Relaxed crystal structures

BiTeI (P-3m1), relaxed in r2SCAN+rVV10:
{"group": "P-3m1", "cell": {"a": 4.367, "c": 13.961}, "sites": [["Bi", "2c", 0, 0, 0.2333], ["Te", "2d", "1/3", "2/3", 0.111], ["I", "2d", "2/3", "1/3", 0.3813]]}

BiTeI (P-3m1), relaxed in optB86b-vdW:
{"group": "P-3m1", "cell": {"a": 4.379, "c": 13.791}, "sites": [["Bi", "2c", 0, 0, 0.2312], ["Te", "2d", "1/3", "2/3", 0.1058], ["I", "2d", "2/3", "1/3", 0.3816]]}

BiSnTe (P3m1), relaxed in r2SCAN+rVV10:
{"group": "P3m1", "cell": {"a": 4.465, "c": 11.611}, "sites": [["Te", "1a", 0, 0, 0], ["Sn", "1b", "1/3", "2/3", 0.1341], ["Te", "1c", "2/3", "1/3", 0.3231], ["Sn", "1a", 0, 0, 0.4575], ["Bi", "1b", "1/3", "2/3", 0.6461], ["Bi", "1c", "2/3", "1/3", 0.7883]]}

PbBiTe (P-3m1), relaxed in r2SCAN+rVV10:
{"group": "P-3m1", "cell": {"a": 4.455, "c": 12.653}, "sites": [["Pb", "2c", 0, 0, 0.2377], ["Te", "2d", "1/3", "2/3", 0.113], ["Bi", "2d", "2/3", "1/3", 0.4357]]}
